Relaxed structures: amorphous Ge23As21S30Se26

A learned potential made each cell by melting and quenching, and DFT then relaxed it at 0 K.

A cell of the glass, with its volume free (As20Ge22S29Se25), relaxed in r2SCAN+rVV10:
96
Lattice="13.8744 0 0 0 13.8744 0 0 0 13.8744" pbc="T T T"
Se 12.225 3.089 0.03
Se 3.332 9.77 0.096
Ge 11.182 0.954 0.298
Se 0.821 6.696 0.3
S 8.774 4.874 0.484
S 13.776 10.508 0.592
S 3.003 2.805 0.717
Se 8.9 0.955 0.867
Se 2.063 13.009 0.893
As 11.972 9.368 1.311
Se 5.628 0.266 1.485
Se 6.564 7.278 1.834
Se 8.518 10.009 1.772
As 1.917 1.257 1.97
Ge 13.287 7.455 2.025
Se 12.296 13.761 2.099
S 11.626 6.005 2.204
S 3.417 6.391 2.454
S 5.864 3.969 2.576
As 3.613 13.453 2.633
As 7.169 11.368 3.281
Se 5.147 9.963 3.447
Se 0.729 4.102 3.462
As 5.372 5.997 3.5
Se 10.562 3.174 3.737
Se 11.827 10.086 3.651
Ge 9.572 9.377 3.807
Ge 12.357 4.739 3.866
S 0.543 7.959 3.886
Ge 11.685 1.12 4.025
Ge 1.841 6.161 4.03
S 9.219 7.213 4.399
S 7.615 1.298 4.48
Ge 6.067 2.853 4.461
S 8.354 10.709 5.121
S 2.114 11.463 5.059
S 4.026 2.178 5.169
S 13.499 1.349 5.333
Ge 4.298 11.062 5.357
Se 10.369 13.588 5.432
S 5.675 12.789 5.639
S 12.496 5.765 5.832
S 7.06 4.258 5.935
Se 3.028 6.22 6.068
Ge 10.57 6.904 6.17
Ge 8.34 2.212 6.524
Ge 4.581 0.577 6.655
Ge 12.251 0.191 6.793
Se 10.997 9.036 7.084
Ge 1.503 11.976 7.161
Se 6.679 7.446 7.274
Se 4.373 9.714 7.285
S 13.159 12.106 7.301
S 9.853 5.413 7.661
Ge 5.473 3.895 7.769
Se 2.595 0.094 7.92
As 0.948 3.741 7.875
As 1.426 6.183 7.9
As 6.703 9.744 7.931
Se 6.249 1.441 8.112
Se 1.491 10.018 8.534
Se 11.44 1.257 8.734
Ge 8.164 6.39 8.785
As 3.011 3.181 9.204
As 3.482 5.634 9.301
As 11.355 8.325 9.38
As 13.628 1.338 9.679
Se 6.978 4.535 9.652
As 13.561 3.795 10.041
S 4.909 11.984 10.048
As 8.975 8.32 10.125
Ge 5.722 9.887 10.227
Se 11.525 10.576 10.227
Ge 0.035 10.546 10.359
S 4.11 8.369 10.622
S 0.481 8.565 11.344
S 7.479 13.725 11.307
S 9.505 2.685 11.431
As 1.784 3.542 11.388
S 2.611 5.645 11.422
Se 1.101 12.371 11.415
S 3.939 0.558 11.878
S 11.054 5.963 11.856
As 13.624 0.417 12.027
As 5.488 12.776 12.078
S 6.704 9.721 12.279
As 9.483 7.561 12.43
S 11.576 13.471 12.419
As 7.735 5.777 12.542
Ge 7.98 1.569 12.618
Ge 4.886 8.431 12.723
S 6.253 2.975 12.912
Ge 10.33 4.143 12.945
Ge 1.162 8.924 13.434
Ge 4.651 1.633 13.701
As 5.602 6.29 13.765

A cell of the glass, with its volume free (As22Ge24S31Se27), relaxed in r2SCAN+rVV10:
104
Lattice="14.3105 0 0 0 14.3105 0 0 0 14.3105" pbc="T T T"
S 7.529 9.705 0.121
Se 12.016 4.369 0.176
Se 4.738 7.978 0.246
Se 10.179 12.097 0.514
Ge 11.946 2.025 0.585
As 6.802 11.757 0.862
S 11.923 8.628 1.021
S 6.635 0.774 1.223
S 0.107 6.493 1.323
Se 8.273 6.441 1.639
Se 3.464 13.271 1.925
S 10.373 1.344 1.991
S 13.634 1.852 2.022
Ge 11.112 10.488 1.977
Ge 8.044 8.77 2.08
As 13.824 8.505 2.274
S 3.011 4.596 2.482
As 4.855 11.238 2.475
Ge 4.679 7.542 2.591
Ge 5.342 14.27 2.894
Ge 1.564 6.24 3.006
Se 13 11.439 3.071
Se 2.605 8.359 3.37
S 9.52 9.798 3.399
As 4.938 5.228 3.466
As 11.943 1.671 3.6
Se 6.291 8.963 3.668
S 6.132 12.459 3.94
S 1.667 1.506 4.004
As 11.223 4.074 4.076
As 1.021 13.631 4.192
As 12.823 7.365 4.316
S 5.251 1.577 4.416
Se 9.04 3.084 4.449
Se 9.95 13.129 4.381
Se 0.189 5.694 4.83
Ge 12.005 12.285 5.121
Ge 3.32 0.995 5.397
Se 3.997 5.752 5.621
S 7.782 6.428 5.623
S 2.745 13.145 5.661
As 13.51 14.158 5.841
S 0.973 10.129 6.103
S 12.088 4 6.202
Ge 13.389 8.874 6.193
Ge 8.608 4.421 6.332
S 4.427 9.497 6.28
Ge 8.73 13.988 6.389
Se 11.641 10.431 6.579
Ge 6.012 5.87 6.869
S 10.643 0.946 7.113
As 10.67 7.187 7.333
Se 3.378 2.074 7.442
Se 6.653 3.646 7.452
Ge 2.588 9.532 7.542
S 9.135 11.974 7.555
As 10.616 4.698 7.728
As 6.137 9.273 7.697
As 0.583 13.266 7.684
Se 13.004 7.336 7.984
As 1.275 1.363 8.502
S 2.151 7.571 8.514
S 5.73 7.197 8.641
Ge 11.238 0.367 9.117
S 9.56 7.686 9.24
Se 3.012 11.2 9.167
Se 5.953 12.863 9.215
Se 12.908 12.798 9.25
Ge 8.282 12.453 9.518
Ge 10.451 9.824 9.708
As 5.294 10.617 9.766
Se 12.558 2.158 9.882
S 2.35 0.379 10.262
S 14.104 9.718 10.307
Se 3.712 3.678 10.473
Ge 1.431 8.271 10.518
Se 9.374 0.017 10.557
As 8.015 4.738 10.656
S 8.442 10.632 10.778
S 10.144 4.436 11.202
Ge 0.193 12.942 11.283
S 0.663 6.329 11.415
As 4.039 5.675 11.683
Ge 13.474 0.966 11.763
Ge 2.548 2.035 11.781
S 6.344 1.178 11.851
Se 3.109 9.182 11.94
Se 11.105 9.312 12.23
As 7.147 6.525 12.28
Ge 7.131 3.183 12.391
Ge 13.641 9.46 12.596
As 11.066 11.717 12.632
Se 0.47 2.789 12.655
S 11.674 0.735 13.145
As 2.009 5.782 13.124
S 13.301 11.824 13.137
S 5.715 12.306 13.244
Ge 9.955 4.566 13.418
Se 5.658 4.908 13.448
Ge 5.475 0.194 13.687
As 9.117 6.833 13.744
Se 3.229 0.997 13.814
As 2.38 8.11 13.981
S 8.516 3.007 14.134

A cell of the glass, with its volume free (As20Ge22S29Se25), relaxed in r2SCAN+rVV10:
96
Lattice="13.9748 0 0 0 13.9748 0 0 0 13.9748" pbc="T T T"
Ge 3.746 0.431 0.095
Se 0.651 2.884 0.104
As 10.267 8.105 0.113
S 3.162 5.979 0.336
Ge 1.251 7.018 0.717
As 3.913 9.567 0.693
Ge 11.255 0.263 0.774
S 13.344 13.412 1.044
S 10.917 2.479 1.096
Ge 7.076 8.703 1.386
As 12.264 8.882 1.404
Se 1.699 9.242 1.427
Ge 0.692 1.126 1.669
S 9.009 7.593 1.905
Ge 9.645 11.202 1.889
S 2.737 0.244 2.089
S 13.953 5.843 2.149
S 9.763 13.443 2.212
Se 4.999 8.66 2.641
S 11.53 10.39 2.851
S 7.717 10.711 2.854
Se 7.574 5.012 3.084
As 5.791 3.441 3.522
Se 13.777 2.251 3.569
As 7.544 1.727 3.663
S 2.96 5.317 3.834
Ge 0.949 6.238 4.14
Se 0.163 12.395 4.544
Se 6.32 13.855 4.579
Se 1.084 8.569 4.714
As 9.026 4.925 4.993
Ge 0.334 0.683 5.251
S 10.534 1.668 5.268
As 6.167 7.194 5.281
Se 9.312 8.979 5.342
As 2.438 12.349 5.358
S 2.534 0.621 5.648
As 13.406 4.958 5.627
As 7.026 9.567 5.598
As 8.527 2.615 5.782
Se 5.441 3.617 5.876
Ge 3.686 5.232 5.935
Se 11.965 6.831 5.859
Ge 13.723 8.22 6.642
S 4.373 7.212 6.71
As 7.635 5.965 6.833
Ge 6.843 0.239 6.943
Se 8.899 12.548 7.097
S 12.747 10.137 7.221
S 13.508 1.217 7.281
Ge 11.369 1.925 7.302
S 2.476 4.032 7.35
S 5.567 12.042 7.42
As 9.239 7.834 7.456
Se 1.843 11.52 7.609
S 11.329 4.103 7.947
As 0.486 4.941 7.913
Se 7.154 9.094 8.145
Se 0.97 7.239 8.417
Ge 7.485 11.501 8.579
Ge 3.708 12.341 8.73
Se 3.475 0.692 8.96
Se 9.967 1.178 9.102
Ge 12.689 10.141 9.455
Se 11.68 12.273 9.665
Ge 10.329 3.41 9.829
S 8.546 4.736 9.835
As 5.471 1.029 10.211
Se 11.559 8.351 10.536
S 0.64 10.027 10.606
S 13.564 0.92 10.692
Se 4.086 11.155 10.724
S 7.673 12.134 10.724
Se 2.23 3.368 10.872
S 5.462 4.617 11.249
Ge 5.606 12.834 11.453
Ge 4.371 2.721 11.685
S 11.555 3.654 11.684
Ge 7.556 4.019 11.707
As 12.848 12.968 11.671
Se 7.407 8.213 11.991
Ge 1.131 1.669 12.106
Se 8.255 1.759 12.06
Ge 13.354 8.81 12.053
S 2.345 13.806 12.441
Se 10.673 13.597 12.562
S 0.107 6.83 12.739
As 4.049 7.626 13.044
Ge 9.956 3.091 13.161
As 7.307 10.18 13.414
S 8.567 4.828 13.539
As 9.706 10.451 13.516
S 12.905 10.283 13.639
As 6.297 6.903 13.656
S 4.453 2.541 13.907
Se 5.595 12.885 13.854

A cell of the glass, with its volume free (As22Ge24S31Se27), relaxed in r2SCAN+rVV10:
104
Lattice="14.1818 0 0 0 14.1818 0 0 0 14.1818" pbc="T T T"
Se 13.756 13.712 0.022
Ge 3.855 6.148 0.257
As 13.897 11.392 0.648
Se 10.201 12.477 0.609
Se 7.614 1.442 0.725
S 0.085 8.021 0.73
S 3.754 0.415 0.82
As 7.105 4.883 0.987
Se 8.185 8.934 1.037
As 13.389 4.056 1.196
Ge 10.526 9.106 1.207
Ge 1.956 7.092 1.636
Se 3.745 11.043 1.565
Se 4.84 4.555 1.744
Se 7.007 12.301 1.726
As 11.613 11.194 1.978
As 12.844 0.16 2.145
Se 1.334 4.808 2.104
Ge 4.842 13.109 2.129
As 7.846 3.044 2.53
Se 10.19 3.571 2.452
As 0.062 2.125 2.552
Se 11.132 7.477 2.849
S 5.618 7.98 2.768
S 9.259 0.365 3.207
As 7.462 9.179 3.307
Se 0.326 13.16 3.48
Ge 7.491 13.313 3.832
Ge 2.688 7.679 4.037
Ge 8.95 7.387 4.206
Se 5.27 14.14 4.259
S 7.923 5.463 4.487
As 4.88 6.617 4.453
Ge 12.873 2.372 4.582
Ge 10.976 9.597 4.639
Ge 10.084 4.486 4.772
Se 2.708 10.006 4.777
Ge 10.638 1.146 4.864
S 2.766 3.456 4.898
Se 13.456 9.609 4.872
Se 12.898 4.654 5.243
As 5.062 10.168 5.425
S 8.106 11.81 5.375
S 1.315 6.943 5.631
Ge 13.591 13.554 5.666
Ge 1.115 4.723 5.77
Se 11.257 13.222 5.872
S 9.419 2.58 6.049
S 10.009 8 6.056
S 14.018 1.457 6.284
As 4.76 7.992 6.552
Ge 13.804 10.401 7.046
Ge 3.32 3.118 7.06
S 0.653 12.397 7.079
S 7.074 0.522 7.236
Ge 7.044 12.488 7.235
S 3.188 0.884 7.264
Se 5.553 3.963 7.257
Se 4.841 11.57 7.408
S 6.751 7.451 7.518
S 11.781 10.589 7.982
Se 1.563 4.262 8.096
Se 1.199 9.278 8.412
As 11.451 2.729 8.455
S 13.086 6.258 8.486
S 8.485 11.479 8.6
Ge 5.631 5.895 8.673
S 9.987 4.451 8.84
As 4.351 0.388 9.139
As 8.118 1.538 9.064
S 10.247 0.9 9.21
S 3.826 6.873 9.591
Ge 13.729 8.087 9.573
Se 9.971 7.94 9.666
Ge 11.292 5.972 9.822
As 11.734 9.533 9.992
S 13.008 2.734 10.167
S 4.239 2.404 10.262
S 6.612 5.308 10.603
Ge 8.393 12.403 10.606
As 2.544 13.619 10.67
S 7.384 0.208 10.771
S 10.528 12.366 11.255
S 0.546 7.218 11.406
Ge 4.727 6.12 11.504
As 3.022 1.554 11.974
As 8.851 3.327 11.964
Se 4.253 12.421 11.977
Ge 12.222 3.309 12.187
As 11.698 5.717 12.249
Se 7.502 10.982 12.286
Se 13.596 10.816 12.495
Se 3.046 4.861 12.578
Se 9.4 5.537 12.804
Ge 0.67 8.857 12.898
Ge 9.799 11.058 12.928
S 2.803 9.513 13.048
As 4.97 0.419 13.125
S 10.681 8.986 13.135
Se 10.487 2.022 13.156
S 5.406 7.316 13.271
As 6.786 3.109 13.404
S 14.078 3.021 13.453
As 2.505 11.63 13.808

A cell of the glass, with its volume free (As20Ge22S29Se25), relaxed in r2SCAN+rVV10:
96
Lattice="13.9195 0 0 0 13.9195 0 0 0 13.9195" pbc="T T T"
As 5.376 11.043 0.003
Ge 11.008 11.666 0.015
Se 10.277 13.884 0.124
Se 12.421 8.005 0.21
S 13.2 11.777 0.373
S 6.044 4.021 0.619
S 5.431 0.332 0.742
S 4.668 7.338 0.947
Se 1.989 9.814 1.009
Ge 6.767 8.09 1.059
Se 8.595 6.595 1.314
Se 9.713 10.388 1.541
Ge 6.34 2.126 1.712
Ge 1.354 1.108 1.938
As 8.759 13.482 1.992
As 2.175 3.517 2.161
Se 8.602 1.965 2.289
S 13.164 0.906 2.538
Se 13.789 4.284 2.573
As 5.066 10.512 2.627
Ge 4.679 0.022 2.87
S 6.825 9.173 3.028
Se 2.452 13.339 3.222
S 12.851 10.575 3.542
S 5.07 2.105 3.579
Ge 10.658 11.036 3.609
S 1.377 7.617 3.75
Se 6.008 12.323 3.957
Se 10.192 13.332 3.954
S 11.757 6.601 4.163
Ge 13.881 5.976 4.311
Ge 13.438 2.322 4.388
Se 11.007 2.774 4.649
S 4.355 5.852 4.984
Se 9.404 9.607 5.023
Se 8.747 5.765 5.437
Ge 10.998 4.945 5.531
Ge 2.748 7.328 5.491
As 5.807 7.443 5.688
Ge 13.335 10.956 5.661
S 1.645 11.023 5.818
S 4.172 8.977 5.989
Se 12.906 13.19 6.338
As 0.536 4.982 6.535
Se 6.436 3.295 6.663
As 1.389 13.132 6.677
S 12.678 9.363 7.057
Ge 10.468 9.728 7.125
Se 7.238 13.735 7.164
S 1.513 6.909 7.29
S 4.012 1.023 7.489
Ge 7.727 5.085 7.456
S 6.976 10.136 7.499
As 12.241 5.397 7.601
As 5.078 13.024 8.01
Se 6.121 6.757 8.131
S 10.298 11.764 8.061
S 3.35 4.101 8.218
S 0.134 1.952 8.314
Ge 8.09 11.869 8.285
S 9.751 8.115 8.435
As 5.087 2.678 8.581
Ge 12.26 3.243 8.895
As 1.887 10.223 8.885
Se 10.637 1.481 9.008
Se 1.815 12.572 9.099
S 9.101 4.683 9.183
Ge 7.592 8.703 9.261
Ge 1.751 3.057 9.404
As 8.521 2.523 9.515
As 4.126 10.095 9.895
S 0.848 4.8 10.447
S 12.742 8.258 10.37
As 5.56 13.448 10.467
Se 7.615 12.146 10.612
S 2.735 1.703 10.875
As 12.702 4.224 11.137
As 0.564 9.448 11.117
S 1.774 7.594 11.445
As 3.942 8.139 11.419
As 3.821 11.988 11.384
S 9.646 7.239 11.498
Se 10.667 10.791 11.771
S 6.782 5.673 11.881
As 8.352 2.301 12.064
Ge 11.335 8.54 12.114
Se 13.03 2.119 12.288
As 6.164 3.565 12.312
Ge 1.436 2.146 12.655
Ge 8.733 5.844 12.989
Se 9.901 3.781 13.073
Se 7.178 9.622 13.209
Ge 0.039 9.791 13.616
Ge 3.902 9.126 13.662
S 1.773 0.305 13.823
Se 2.31 4.061 13.775

A cell of the glass, with its volume free (As22Ge24S31Se27), relaxed in r2SCAN+rVV10:
104
Lattice="14.2238 0 0 0 14.2238 0 0 0 14.2238" pbc="T T T"
Se 10.663 3.395 0.004
Ge 13.404 5.51 0.12
Ge 9.249 10.921 0.53
S 13.164 14.174 0.634
As 6.16 7.14 0.894
Se 12.457 10.895 1.386
S 12.117 7.135 1.547
As 0.586 0.97 1.82
Se 0.819 4.887 1.816
Se 8.013 5.972 1.906
S 1.355 8.75 1.999
Ge 13.373 8.934 2.329
S 5.037 12.836 2.275
Se 4.171 2.272 2.43
S 1.717 13.334 2.458
Se 8.679 12.758 2.73
As 6.777 14.184 2.738
Ge 3.609 0.08 3.201
S 9.967 9.194 3.237
Se 12.071 3.038 3.312
As 4.189 8.417 3.265
Se 6.347 9.477 3.254
S 3.528 5.506 3.434
Ge 9.807 0.607 3.484
Ge 12.299 6.423 3.743
Ge 8.834 7.326 3.716
Ge 13.298 1.038 3.792
As 13.906 4.536 3.866
Se 11.769 13.496 4.066
As 3.25 3.398 4.368
S 10.302 5.781 4.51
Se 13.25 8.422 4.649
As 5.161 6.193 4.8
As 9.164 10.195 5.127
As 7.298 8.509 5.244
Se 3.128 9.309 5.223
Ge 6.394 13.879 5.173
Se 7.095 3.343 5.339
As 3.942 0.424 5.632
S 0.305 1.24 5.676
S 8.649 0.155 5.849
Se 3.01 12.483 6.028
As 4.931 3.941 6.165
S 6.438 11.903 6.289
Ge 3.674 7.33 6.388
As 11.126 2.831 6.53
S 1.885 6.027 6.805
Ge 7.953 1.915 7.041
Se 10.389 9.149 6.99
Se 12.268 4.862 7.173
As 13.833 12.018 7.195
Ge 12.953 1.283 7.295
As 1.779 12.974 8.012
S 12.293 13.484 8.012
S 9.694 2.592 8.273
Se 13.584 8.388 8.258
Ge 6.912 12.832 8.302
As 8.438 9.192 8.388
Se 6.264 0.972 8.489
Se 4.738 7.716 8.558
Ge 1.213 6.991 8.703
Se 9.174 12.502 8.819
Se 8.79 6.829 8.894
S 14.101 2.094 9.048
S 2.102 10.907 8.995
Ge 13.261 4.131 9.206
As 14.096 10.59 9.275
Se 5.356 11.648 9.653
As 2.959 8.146 10.019
S 0.755 5.26 10.057
S 11.195 10.197 10.379
As 9.012 10.635 10.416
S 11.552 4.512 10.661
Ge 7.57 6.626 10.891
Se 5.72 5.149 10.966
S 3.789 0.611 11.094
S 8.669 2.488 11.161
S 6.636 8.569 11.45
Ge 5.104 13.052 11.538
S 11.684 0.915 11.6
As 6.536 1.903 11.634
S 0.737 13.677 11.593
As 11.976 11.709 11.932
Ge 11.969 3.03 12.24
Ge 2.895 6.679 12.213
Se 7.143 13.931 12.343
S 8.959 6.01 12.574
Ge 13.557 0.686 12.773
S 14.122 2.883 12.859
Ge 8.749 3.84 12.917
S 0.664 7.094 12.89
As 2.528 14.191 12.874
Se 10.09 12.538 12.999
S 0.761 10.618 13.055
Se 3.682 12.067 13.117
Ge 5.584 5.274 13.394
S 3.734 8.464 13.443
As 12.848 9.891 13.447
S 3.374 4.825 13.459
Ge 7.368 8.776 13.6
Se 9.712 8.714 13.658
Se 6.688 3.129 14.033
Ge 1.619 8.82 14.023
S 6.884 10.859 14.123
